BeCu2TiTe4 (I-4)

BeCu2TiTe4 was built from BeCu2SnTe4 (I-4; itself a constructed crystal) by replacing Sn by Ti.

The geometry is from r2SCAN (VASP, 500 eV cutoff) under symmetry constraints. Single-point runs followed with the hybrid HSE06 (VASP). Values from PBEsol (VASP) and the machine-learned potential PET-MAD-S 1.6 follow a separate relaxation.

Computing times, on virtual CPUs of a shared AMD EPYC server
Method | k-points | One run
r2SCAN (VASP) | 9×9×9 | not given
r2SCAN (GPAW) | 9×9×9 | 8.2 min on 8 CPUs
PBEsol (VASP) | 9×9×9 | not given
HSE06 (VASP) | 5×5×5 | not given
PET-MAD-S 1.6 | n/a | under 1 s on 1 CPU
One run is the wall time to compute the 8-atom cell from scratch, at fixed geometry with those k-points, plus any analysis of its bands, orbitals and charges, which differs between methods.

Spin-orbit coupling is left out of the properties listed below, though the crystal holds Te.

The crystal is tetragonal (I-4). Its primitive cell in extended XYZ format, in Å:
8
Lattice="-2.9596 2.9596 5.9391 2.9596 -2.9596 5.9391 2.9596 2.9596 -5.9391" pbc="T T T"
Be 0 0 5.939
Cu 0 0 0
Cu 2.96 0 2.97
Ti 0 2.96 2.97
Te 1.45 -1.401 4.529
Te 1.559 1.509 1.41
Te 1.509 4.36 -1.41
Te 1.401 1.45 7.349

Ti has 4 Te at 2.64 Å; Be has 4 Te at 2.46 Å; Cu has 4 Te at 2.58 to 2.59 Å.

Property | Method and value
Band gap (eV) | r2SCAN gives 0.59, HSE06 gives 1.23, PBEsol gives 0.39
Formation energy (eV/atom) | r2SCAN gives −0.363, PBEsol gives −0.219, PET-MAD-S 1.6 gives −0.363
Volume per atom (Å³) | r2SCAN gives 26.01, PBEsol gives 25.24, PET-MAD-S 1.6 gives 26.12
Bulk modulus (GPa) | PET-MAD-S 1.6 gives 56
Harmonic-mean electron mass (m_e) | PBEsol gives 0.746
Harmonic-mean hole mass (m_e) | PBEsol gives 0.42

In r2SCAN the gap is indirect; the valence edge is mainly Cu d and Te p; the conduction edge is mainly Ti d.

At 0 K, PET-MAD-S 1.6 finds no imaginary vibration in a supercell of 64 atoms.